Relaxed structures from a DFT study of Mo(CO)6 adsorbed on Mo(110) precovered with 4.6 O per nm²

They can include metastable forms and reference structures, such as a clean host or a free molecule. Learned potentials proposed many of the starting structures, and made any amorphous part.

A slab (C6Mo101O14), relaxed in rev-vdW-DF2 with the first 50 atoms held:
121
Lattice="13.6343 0 0 -4.5448 12.8545 0 0 0 25" pbc="T T F"
Mo 0 0 6
Mo 2.727 0 6
Mo 5.454 0 6
Mo 8.181 0 6
Mo 10.907 0 6
Mo -0.909 2.571 6
Mo 1.818 2.571 6
Mo 4.545 2.571 6
Mo 7.272 2.571 6
Mo 9.998 2.571 6
Mo -1.818 5.142 6
Mo 0.909 5.142 6
Mo 3.636 5.142 6
Mo 6.363 5.142 6
Mo 9.089 5.142 6
Mo -2.727 7.713 6
Mo 0 7.713 6
Mo 2.727 7.713 6
Mo 5.454 7.713 6
Mo 8.181 7.713 6
Mo -3.636 10.284 6
Mo -0.909 10.284 6
Mo 1.818 10.284 6
Mo 4.545 10.284 6
Mo 7.272 10.284 6
Mo 0.909 1.286 8.226
Mo 3.636 1.286 8.226
Mo 6.363 1.286 8.226
Mo 9.089 1.286 8.226
Mo 11.816 1.286 8.226
Mo 0 3.856 8.226
Mo 2.727 3.856 8.226
Mo 5.454 3.856 8.226
Mo 8.181 3.856 8.226
Mo 10.907 3.856 8.226
Mo -0.909 6.427 8.226
Mo 1.818 6.427 8.226
Mo 4.545 6.427 8.226
Mo 7.272 6.427 8.226
Mo 9.999 6.427 8.226
Mo -1.818 8.998 8.226
Mo 0.909 8.998 8.226
Mo 3.636 8.998 8.226
Mo 6.363 8.998 8.226
Mo 9.089 8.998 8.226
Mo -2.727 11.569 8.226
Mo 0 11.569 8.226
Mo 2.727 11.569 8.226
Mo 5.454 11.569 8.226
Mo 8.181 11.569 8.226
Mo 10.899 0.023 10.42
Mo 9.997 2.577 10.439
Mo 0.91 5.147 10.446
Mo 9.099 5.105 10.41
Mo 3.593 5.163 10.431
Mo 10.876 7.694 10.424
Mo -0.926 10.298 10.446
Mo 7.275 10.288 10.443
Mo -1.801 12.848 10.446
Mo 0.923 12.853 10.393
Mo 8.178 0.003 10.484
Mo -0.906 2.576 10.487
Mo 1.816 2.571 10.478
Mo 4.54 2.582 10.464
Mo 7.277 2.57 10.473
Mo -1.814 5.151 10.481
Mo 6.339 5.15 10.465
Mo -0.002 7.731 10.452
Mo 2.709 7.724 10.493
Mo 5.434 7.737 10.496
Mo 8.188 7.697 10.456
Mo 1.808 10.281 10.486
Mo 4.551 10.296 10.484
Mo 9.99 10.289 10.495
Mo -4.528 12.849 10.463
Mo 3.702 1.242 12.584
Mo 11.817 1.355 12.635
Mo 5.374 3.941 12.581
Mo -0.897 6.41 12.641
Mo 7.329 6.383 12.559
Mo 9.881 6.421 12.645
Mo -1.837 8.855 12.629
Mo 0.011 11.652 12.604
Mo 2.703 11.7 12.618
Mo 8.073 11.667 12.588
Mo 0.975 1.248 12.678
Mo 9.181 1.269 12.662
Mo 6.279 1.363 12.658
Mo 8.171 3.816 12.652
Mo -0.011 3.894 12.664
Mo 2.692 3.882 12.675
Mo 10.79 3.889 12.659
Mo 4.588 6.378 12.688
Mo 1.813 6.457 12.659
Mo 6.409 8.957 12.671
Mo 0.845 9.065 12.69
Mo 9.062 9.072 12.706
Mo 5.465 11.527 12.67
Mo 3.557 9.078 12.77
Mo -2.73 11.533 12.797
O -0.397 2.222 13.796
O 2.438 2.221 13.818
O 6.734 2.95 13.812
O -1.434 4.842 13.806
O 6.016 7.271 13.82
O 5.041 9.896 13.841
O 4.101 12.575 13.837
O 2.21 8.061 13.866
C -1.097 10.312 13.994
C 10.203 7.947 14.247
O 0.212 10.422 14.338
C 9.399 11.278 14.331
O 10.01 6.76 14.707
O 8.3 11.773 14.719
Mo -2.864 9.809 15.124
C -1.762 8.473 16.235
C -2.057 11.278 16.33
C 9.164 9.481 16.366
O -1.165 7.703 16.84
O 8.251 9.298 17.035
O -1.559 12.078 16.983

A slab (C6Mo101O14), relaxed in rev-vdW-DF2 with the first 50 atoms held:
121
Lattice="13.6343 0 0 -4.5448 12.8545 0 0 0 25" pbc="T T F"
Mo 0 0 6
Mo 2.727 0 6
Mo 5.454 0 6
Mo 8.181 0 6
Mo 10.907 0 6
Mo -0.909 2.571 6
Mo 1.818 2.571 6
Mo 4.545 2.571 6
Mo 7.272 2.571 6
Mo 9.998 2.571 6
Mo -1.818 5.142 6
Mo 0.909 5.142 6
Mo 3.636 5.142 6
Mo 6.363 5.142 6
Mo 9.089 5.142 6
Mo -2.727 7.713 6
Mo 0 7.713 6
Mo 2.727 7.713 6
Mo 5.454 7.713 6
Mo 8.181 7.713 6
Mo -3.636 10.284 6
Mo -0.909 10.284 6
Mo 1.818 10.284 6
Mo 4.545 10.284 6
Mo 7.272 10.284 6
Mo 0.909 1.286 8.226
Mo 3.636 1.286 8.226
Mo 6.363 1.286 8.226
Mo 9.089 1.286 8.226
Mo 11.816 1.286 8.226
Mo 0 3.856 8.226
Mo 2.727 3.856 8.226
Mo 5.454 3.856 8.226
Mo 8.181 3.856 8.226
Mo 10.907 3.856 8.226
Mo -0.909 6.427 8.226
Mo 1.818 6.427 8.226
Mo 4.545 6.427 8.226
Mo 7.272 6.427 8.226
Mo 9.999 6.427 8.226
Mo -1.818 8.998 8.226
Mo 0.909 8.998 8.226
Mo 3.636 8.998 8.226
Mo 6.363 8.998 8.226
Mo 9.089 8.998 8.226
Mo -2.727 11.569 8.226
Mo 0 11.569 8.226
Mo 2.727 11.569 8.226
Mo 5.454 11.569 8.226
Mo 8.181 11.569 8.226
Mo 1.793 2.543 10.422
Mo 9.082 5.148 10.449
Mo 3.647 5.182 10.425
Mo 6.34 5.174 10.413
Mo -2.713 7.684 10.438
Mo 5.475 7.757 10.42
Mo -0.923 10.279 10.449
Mo 9.054 12.835 10.391
Mo 5.446 0.006 10.451
Mo 10.902 0.001 10.479
Mo 4.55 2.561 10.498
Mo 7.268 2.587 10.489
Mo 10.001 2.569 10.483
Mo 12.717 2.555 10.47
Mo -1.768 5.104 10.458
Mo 0.925 5.128 10.51
Mo 0.03 7.688 10.489
Mo 2.739 7.732 10.479
Mo 8.191 7.725 10.48
Mo 1.804 10.29 10.464
Mo 4.552 10.285 10.457
Mo 7.294 10.284 10.466
Mo 9.997 10.278 10.454
Mo -1.833 12.839 10.453
Mo 3.639 12.843 10.456
Mo 2.763 3.836 12.543
Mo -2.786 11.537 12.549
Mo 0.92 1.21 12.564
Mo 6.288 1.31 12.6
Mo 11.942 1.258 12.645
Mo 8.075 3.931 12.579
Mo 10.058 6.396 12.578
Mo -0.984 6.486 12.642
Mo 4.644 6.452 12.565
Mo 7.325 6.471 12.634
Mo -1.797 9.029 12.638
Mo 0.929 9.007 12.576
Mo 6.272 9.08 12.645
Mo 2.677 11.608 12.617
Mo 5.428 11.593 12.58
Mo 10.845 3.854 12.664
Mo 3.644 8.947 12.66
Mo 9.12 8.962 12.672
Mo 8.177 11.543 12.662
Mo 0.004 11.59 12.651
Mo 3.621 1.235 12.76
Mo 9.048 1.313 12.776
Mo 5.521 3.938 12.795
Mo 0.026 3.828 12.877
Mo 1.858 6.389 12.9
O 9.368 2.97 13.818
O 8.733 7.317 13.824
O 7.695 9.931 13.815
O -1.382 10.649 13.804
O 4.096 12.478 13.822
O 5.073 2.227 13.888
O 12.102 2.868 13.881
O 2.197 8.192 13.89
C 1.685 2.679 14.032
C 3.459 5.26 14.034
O 2.08 1.421 14.347
C 0.165 5.63 14.297
O 4.777 5.312 14.357
O -0.79 6.366 14.744
Mo 1.778 4.51 15.131
C 3.217 3.556 16.261
C 0.353 3.674 16.373
C 1.981 6.135 16.392
O 4.006 3.043 16.916
O -0.44 3.184 17.04
O 2.106 7.051 17.071

A slab (C6Mo101O14), relaxed in rev-vdW-DF2 with the first 50 atoms held:
121
Lattice="13.6343 0 0 -4.5448 12.8545 0 0 0 25" pbc="T T F"
Mo 0 0 6
Mo 2.727 0 6
Mo 5.454 0 6
Mo 8.181 0 6
Mo 10.907 0 6
Mo -0.909 2.571 6
Mo 1.818 2.571 6
Mo 4.545 2.571 6
Mo 7.272 2.571 6
Mo 9.998 2.571 6
Mo -1.818 5.142 6
Mo 0.909 5.142 6
Mo 3.636 5.142 6
Mo 6.363 5.142 6
Mo 9.089 5.142 6
Mo -2.727 7.713 6
Mo 0 7.713 6
Mo 2.727 7.713 6
Mo 5.454 7.713 6
Mo 8.181 7.713 6
Mo -3.636 10.284 6
Mo -0.909 10.284 6
Mo 1.818 10.284 6
Mo 4.545 10.284 6
Mo 7.272 10.284 6
Mo 0.909 1.286 8.226
Mo 3.636 1.286 8.226
Mo 6.363 1.286 8.226
Mo 9.089 1.286 8.226
Mo 11.816 1.286 8.226
Mo 0 3.856 8.226
Mo 2.727 3.856 8.226
Mo 5.454 3.856 8.226
Mo 8.181 3.856 8.226
Mo 10.907 3.856 8.226
Mo -0.909 6.427 8.226
Mo 1.818 6.427 8.226
Mo 4.545 6.427 8.226
Mo 7.272 6.427 8.226
Mo 9.999 6.427 8.226
Mo -1.818 8.998 8.226
Mo 0.909 8.998 8.226
Mo 3.636 8.998 8.226
Mo 6.363 8.998 8.226
Mo 9.089 8.998 8.226
Mo -2.727 11.569 8.226
Mo 0 11.569 8.226
Mo 2.727 11.569 8.226
Mo 5.454 11.569 8.226
Mo 8.181 11.569 8.226
Mo 5.45 0.005 10.449
Mo 1.796 2.542 10.42
Mo 9.087 5.145 10.449
Mo 3.644 5.174 10.425
Mo 6.342 5.169 10.414
Mo -2.718 7.69 10.44
Mo 5.477 7.739 10.409
Mo -3.632 10.281 10.449
Mo -0.92 10.281 10.447
Mo 9.073 12.825 10.39
Mo 12.719 2.548 10.469
Mo 4.554 2.561 10.501
Mo 7.269 2.587 10.486
Mo 10.002 2.567 10.483
Mo -1.768 5.106 10.459
Mo 0.927 5.126 10.508
Mo 0.031 7.686 10.485
Mo 2.745 7.732 10.476
Mo 8.188 7.723 10.474
Mo 1.811 10.288 10.463
Mo 4.566 10.286 10.476
Mo 7.292 10.282 10.469
Mo -1.822 12.84 10.452
Mo 3.635 12.844 10.452
Mo 6.35 12.851 10.494
Mo 2.771 3.828 12.544
Mo 0.933 1.204 12.562
Mo 6.294 1.308 12.6
Mo 11.982 1.284 12.637
Mo 8.088 3.919 12.573
Mo 4.655 6.44 12.565
Mo 10.059 6.381 12.577
Mo -0.978 6.487 12.64
Mo 7.331 6.476 12.628
Mo 3.655 8.908 12.649
Mo 9.166 8.949 12.639
Mo -1.786 9.028 12.639
Mo 0.927 9.007 12.576
Mo -2.787 11.517 12.568
Mo 8.191 11.546 12.648
Mo 0.015 11.585 12.647
Mo 2.704 11.613 12.617
Mo 5.459 11.585 12.627
Mo 10.849 3.869 12.671
Mo 6.265 9.033 12.658
Mo 3.627 1.218 12.763
Mo 9.036 1.306 12.773
Mo 5.535 3.934 12.798
Mo 0.037 3.83 12.878
Mo 1.867 6.38 12.899
O 9.385 2.965 13.815
O 8.725 7.386 13.819
O -1.353 10.636 13.812
O 6.825 10.582 13.824
O 4.107 12.479 13.836
O 5.072 2.224 13.885
O 12.108 2.878 13.884
O 2.198 8.191 13.883
C 1.691 2.673 14.033
C 3.464 5.251 14.034
O 2.087 1.415 14.349
C 0.166 5.624 14.292
O 4.784 5.303 14.358
O -0.787 6.362 14.743
Mo 1.782 4.505 15.131
C 3.224 3.556 16.26
C 0.36 3.669 16.377
C 1.979 6.132 16.39
O 4.017 3.045 16.911
O -0.428 3.18 17.05
O 2.099 7.047 17.071
